Relaxed point defects in Zn2SbN3 (Cmc21)

Each is one defect in a periodic cell, named by the atoms that it adds and removes. Nearby atoms may have rearranged, and its site needn't be the most stable one. Unless it was free, the lattice is the bulk crystal's, which may come from another functional.

One Zn vacancy (N36Sb12Zn23), relaxed in r2SCAN:
71
Lattice="9.9824 0 0 -4.9912 8.6257 5.3959 0 17.2513 21.5836" pbc="T T T"
N 1.616 4.812 4.737
N 4.972 4.82 4.718
N 8.334 4.824 4.737
N 3.408 7.597 4.772
Sb 5.16 6.825 5.346
Zn 1.767 6.72 5.431
Zn -1.419 6.625 5.49
N 4.955 6.628 7.43
N 1.624 6.714 7.447
N 8.346 6.741 7.438
N 0.043 9.574 7.43
N 3.359 9.572 7.441
N -3.305 9.553 7.615
Sb 0.013 7.659 8.041
Sb 5.021 10.443 8.01
Zn 3.279 7.672 8.087
Zn 6.679 7.662 8.115
Zn -1.708 10.557 8.13
Zn 1.758 10.568 8.098
N 1.674 10.56 10.133
N 4.943 10.614 10.067
N -1.628 10.559 10.204
Zn 6.652 9.586 10.666
Sb 0.041 9.663 10.723
Sb 4.982 12.514 10.735
Zn 3.275 9.55 10.796
Zn -1.72 12.51 10.774
Zn 1.706 12.459 10.816
N 4.972 12.423 12.765
N 1.645 12.467 12.845
N -1.665 12.492 12.852
Zn 8.221 10.577 13.011
Sb 0 13.351 13.45
Zn 3.268 13.46 13.52
Zn 6.676 13.455 13.504
N -0.004 13.441 15.499
N 6.633 13.377 15.528
N 3.367 13.47 15.538
N -1.665 16.267 15.528
N 4.998 16.357 15.481
N 1.638 16.258 15.58
Sb -0.026 15.385 16.13
Zn 3.312 15.328 16.203
Zn 6.684 15.314 16.212
N 1.56 18.25 18.147
N 0.001 15.272 18.184
N 6.619 15.357 18.241
N -1.674 18.186 18.206
N 4.977 18.177 18.174
N 3.375 15.355 18.263
Zn 1.719 16.336 18.485
Sb -0.078 19.13 18.84
Sb 5.005 16.267 18.901
Zn -3.254 19.198 18.947
Zn 8.263 16.309 18.958
N 2.225 17.38 20.719
N -0.209 19.289 20.808
N 6.706 19.158 20.956
N 2.128 18.369 21.211
Sb 4.937 18.521 21.544
Sb -0.021 21.122 21.529
Zn 8.27 18.124 21.601
Zn -3.215 21.057 21.596
Zn 3.276 21.278 21.701
N 0.003 21.021 23.564
N 6.652 21.104 23.626
N 3.358 21.099 23.651
Sb 5.019 21.968 24.286
Zn -1.7 22.061 24.288
Zn 1.696 22.073 24.302
N 0.016 25.091 26.316
